Relaxed structures from a DFT study of interstitial O next to interstitial O in In2O3 (Ia-3)

They can include metastable forms, forms that only their symmetry keeps from distorting, and reference structures, such as a clean host or a free molecule. Many lattices were held, and may come from another functional. Learned potentials proposed many of the starting structures, and made any amorphous part.

A supercell with the defect (64 In and 98 O atoms, charge +1, net moment 1 μB), relaxed in HSE06:
162
Lattice="0 -10.157 -10.157 0 -10.157 10.157 -10.157 0 10.157" pbc="T T T"
In -2.203 -10.147 -7.622
In 0.001 -7.614 -7.277
O -0.975 -11.561 -6.418
O -1.43 -8.805 -6.033
In -0.007 -15.22 -5.063
In -2.54 -12.38 -5.127
In -0.024 -10.134 -5.065
O -3.738 -8.818 -4.174
O -1.434 -13.893 -4.109
O -4.228 -11.687 -3.832
O -1.416 -11.152 -3.667
O -0.956 -6.445 -3.746
In -0.023 -12.682 -2.867
In -3.116 -10.323 -2.712
In -2.201 -15.244 -2.539
In -2.196 -5.092 -2.538
O -1.334 -8.913 -2.303
In -0.005 -17.777 -2.197
In -5.121 -12.744 -2.178
O -4.421 -9.03 -1.537
O -3.737 -14.282 -1.423
O -6.432 -11.138 -1.406
O -3.585 -7.843 -1.425
O -0.972 -13.809 -1.343
O -0.976 -3.669 -1.338
O -1.527 -9.659 -1.222
O -1.424 -16.578 -0.973
O -3.706 -11.554 -0.982
O -1.272 -6.446 -0.939
In -5.068 -15.238 0.007
In -2.529 -13.044 -0.006
In -7.64 -12.348 -0.006
In -5.072 -5.095 -0.021
In -2.542 -2.88 0.004
In -5.088 -10.25 0.106
In -2.391 -7.753 0.281
O -3.652 -16.578 0.964
O -1.394 -11.489 0.975
O -6.481 -8.83 0.991
O -1.426 -1.335 0.971
O -3.651 -6.338 1.079
O -0.979 -18.888 1.35
O -4.101 -13.801 1.34
O -4.115 -3.638 1.329
O -1.341 -14.272 1.412
O -6.081 -11.612 1.381
O -8.82 -11.114 1.419
O -3.691 -9.149 1.381
O -0.892 -8.74 1.36
O -6.413 -6.063 1.397
O -1.342 -4.085 1.446
In -0.013 -12.731 2.205
In -5.094 -7.609 2.217
In -2.886 -15.235 2.53
In -2.191 -10.178 2.55
In -7.297 -10.161 2.561
In -2.883 -5.025 2.589
In -5.079 -12.702 2.899
In -5.096 -2.546 2.863
O -1.347 -16.205 3.647
O -3.748 -11.115 3.643
O -6.426 -4.12 3.649
O -3.744 -0.979 3.635
O -4.117 -16.647 3.717
O -6.431 -14.241 3.658
O -0.974 -11.588 3.737
O -8.829 -9.187 3.664
O -6.05 -8.744 3.738
O -1.348 -6.042 3.663
O -9.193 -13.798 3.752
O -4.117 -6.514 3.762
O -3.649 -13.877 4.093
O -6.514 -11.49 4.13
O -1.427 -8.813 4.088
O -8.734 -6.419 4.097
O -3.682 -3.74 4.109
In -5.083 -15.199 5.048
In -0.01 -15.208 5.048
In -2.551 -17.423 5.067
In -7.636 -13.018 5.094
In -2.54 -12.349 5.084
In -5.079 -10.159 5.091
In -0.003 -10.167 5.08
In -7.6 -7.958 5.056
In -2.544 -7.278 5.085
In -5.091 -5.097 5.078
In -7.626 -2.893 5.072
O -6.539 -16.534 5.993
O -1.424 -13.881 6.051
O -8.782 -11.474 6.071
O -3.65 -8.822 6.051
O -6.504 -6.432 6.056
O -3.725 -16.161 6.425
O -6.061 -13.8 6.419
O -4.103 -11.585 6.415
O -9.137 -8.695 6.409
O -0.974 -6.499 6.418
O -6.061 -3.673 6.412
O -6.462 -19.338 6.45
O -8.828 -14.234 6.515
O -1.341 -11.124 6.499
O -6.413 -9.189 6.51
O -3.742 -6.052 6.504
O -8.816 -4.123 6.497
In -5.137 -17.69 7.141
In -0.002 -12.703 7.271
In -5.07 -7.623 7.279
In -7.294 -15.221 7.613
In -2.878 -10.16 7.618
In -7.959 -10.145 7.62
In -7.227 -5.057 7.606
In -9.92 -7.374 7.868
In -5.071 -12.701 7.955
O -8.822 -16.21 8.724
O -3.726 -14.293 8.735
O -6.429 -11.13 8.731
O -1.344 -9.185 8.739
O -6.075 -16.661 8.773
O -9.179 -11.551 8.841
O -4.102 -8.745 8.814
O -6.034 -6.507 8.821
O -8.72 -5.942 8.796
O -9.199 -1.426 8.811
O -8.733 -18.978 9.182
O -6.485 -13.9 9.178
O -3.659 -11.513 9.173
O -8.806 -8.759 9.185
O -6.504 -3.741 9.207
In -7.608 -17.449 10.137
In -10.152 -15.249 10.148
In -5.073 -10.16 10.144
In -7.587 -12.381 10.159
In -0.006 -10.153 10.155
In -2.539 -7.962 10.154
In -7.598 -7.248 10.191
In -10.133 -5.023 10.197
In -9.995 -10.177 10.297
O -8.732 -13.904 11.117
O -6.517 -8.819 11.106
O -8.727 -3.713 11.157
O -9.174 -16.67 11.489
O -6.042 -11.57 11.484
O -9.181 -6.484 11.523
O -8.768 -11.186 11.645
O -3.746 -9.183 11.575
O -6.415 -6.037 11.595
In -5.073 -7.612 12.34
In -10.156 -2.514 12.367
In -7.956 -15.249 12.68
In -7.256 -10.149 12.697
In -7.959 -5.062 12.715
In -10.134 -7.592 13.09
O -8.822 -9.188 13.806
O -9.183 -13.819 13.882
O -6.072 -8.717 13.862
O -6.523 -11.513 14.236
O -8.742 -6.402 14.283
In -5.133 -10.159 15.168
In -7.648 -7.963 15.228
O -8.732 -11.508 16.203
O -9.208 -8.741 16.575
In -7.961 -10.159 17.772
